Relaxed structures: Pb(001) on HfC(001) (rock salt structure)

The metal film is strained to fit the substrate, and the learned potential PET-MAD placed it. DFT then relaxed the substrate's upper half and the film's two nearest planes, with the rest of the film rigid.

The strained film alone (32 Pb atoms), relaxed in r2SCAN+rVV10:
32
Lattice="9.8222 0 0 0 9.8222 0 0 0 28.5626" pbc="T T F"
Pb 0.845 1.624 15.325
Pb 5.758 1.626 15.323
Pb 3.299 4.063 15.312
Pb 8.213 4.077 15.331
Pb 0.84 6.556 15.318
Pb 5.774 6.551 15.311
Pb 3.301 8.993 15.298
Pb 8.21 9.007 15.319
Pb 3.285 6.511 17.61
Pb 3.303 1.619 17.663
Pb 8.201 1.605 17.65
Pb 0.827 4.054 17.695
Pb 5.764 4.069 17.686
Pb 8.214 6.535 17.659
Pb 0.846 8.987 17.672
Pb 5.745 8.974 17.663
Pb 0.844 1.619 20.451
Pb 5.755 1.619 20.451
Pb 3.299 4.074 20.451
Pb 8.211 4.074 20.451
Pb 0.844 6.53 20.451
Pb 5.755 6.53 20.451
Pb 3.299 8.986 20.451
Pb 8.211 8.986 20.451
Pb 3.299 1.619 22.928
Pb 8.211 1.619 22.928
Pb 0.844 4.074 22.928
Pb 5.755 4.074 22.928
Pb 3.299 6.53 22.928
Pb 8.211 6.53 22.928
Pb 0.844 8.986 22.928
Pb 5.755 8.986 22.928

The substrate's slab alone (36 C and 36 Hf atoms), relaxed in r2SCAN+rVV10:
72
Lattice="9.8222 0 0 0 9.8222 0 0 0 28.5626" pbc="T T F"
C 1.637 1.637 5.5
C 4.911 1.637 5.5
C 8.185 1.637 5.5
C 1.637 4.911 5.5
C 4.911 4.911 5.5
C 8.185 4.911 5.5
C 1.637 8.185 5.5
C 4.911 8.185 5.5
C 8.185 8.185 5.5
Hf 0 0 5.581
Hf 3.274 0 5.581
Hf 6.548 0 5.581
Hf 0 3.274 5.581
Hf 3.274 3.274 5.581
Hf 6.548 3.274 5.581
Hf 0 6.548 5.581
Hf 3.274 6.548 5.581
Hf 6.548 6.548 5.581
C 0 0 7.819
C 3.274 0 7.819
C 6.548 0 7.819
Hf 1.637 1.637 7.819
Hf 4.911 1.637 7.819
Hf 8.185 1.637 7.819
C 0 3.274 7.819
C 3.274 3.274 7.819
C 6.548 3.274 7.819
Hf 1.637 4.911 7.819
Hf 4.911 4.911 7.819
Hf 8.185 4.911 7.819
C 0 6.548 7.819
C 3.274 6.548 7.819
C 6.548 6.548 7.819
Hf 1.637 8.185 7.819
Hf 4.911 8.185 7.819
Hf 8.185 8.185 7.819
Hf 0 0 10.105
Hf 3.274 0 10.105
Hf 6.548 0 10.105
C 1.637 1.637 10.133
C 4.911 1.637 10.133
C 8.185 1.637 10.133
Hf 0 3.274 10.105
Hf 3.274 3.274 10.105
Hf 6.548 3.274 10.105
C 1.637 4.911 10.133
C 4.911 4.911 10.133
C 8.185 4.911 10.133
Hf 0 6.548 10.105
Hf 3.274 6.548 10.105
Hf 6.548 6.548 10.105
C 1.637 8.185 10.133
C 4.911 8.185 10.133
C 8.185 8.185 10.133
C 0 0 12.435
C 3.274 0 12.435
C 6.548 0 12.435
Hf 1.637 1.637 12.357
Hf 4.911 1.637 12.357
Hf 8.185 1.637 12.357
C 0 3.274 12.435
C 3.274 3.274 12.435
C 6.548 3.274 12.435
Hf 1.637 4.911 12.357
Hf 4.911 4.911 12.357
Hf 8.185 4.911 12.357
C 0 6.548 12.435
C 3.274 6.548 12.435
C 6.548 6.548 12.435
Hf 1.637 8.185 12.357
Hf 4.911 8.185 12.357
Hf 8.185 8.185 12.357

The strained film alone (32 Pb atoms), relaxed in r2SCAN+rVV10:
32
Lattice="9.8222 0 0 0 9.8222 0 0 0 28.5626" pbc="T T F"
Pb 1.135 1.31 14.414
Pb 6.046 1.31 14.414
Pb 3.591 3.766 14.414
Pb 8.502 3.766 14.414
Pb 1.135 6.221 14.414
Pb 6.046 6.221 14.414
Pb 3.591 8.677 14.414
Pb 8.502 8.677 14.414
Pb 3.591 1.311 16.786
Pb 8.502 1.311 16.786
Pb 1.136 3.767 16.786
Pb 6.047 3.767 16.786
Pb 3.591 6.222 16.786
Pb 8.502 6.222 16.786
Pb 1.136 8.678 16.786
Pb 6.047 8.678 16.786
Pb 1.133 1.313 19.632
Pb 6.044 1.313 19.632
Pb 3.589 3.769 19.632
Pb 8.5 3.769 19.632
Pb 1.133 6.224 19.632
Pb 6.044 6.224 19.632
Pb 3.589 8.68 19.632
Pb 8.5 8.68 19.632
Pb 3.589 1.313 22.109
Pb 8.5 1.313 22.109
Pb 1.133 3.769 22.109
Pb 6.044 3.769 22.109
Pb 3.589 6.224 22.109
Pb 8.5 6.224 22.109
Pb 1.133 8.68 22.109
Pb 6.044 8.68 22.109
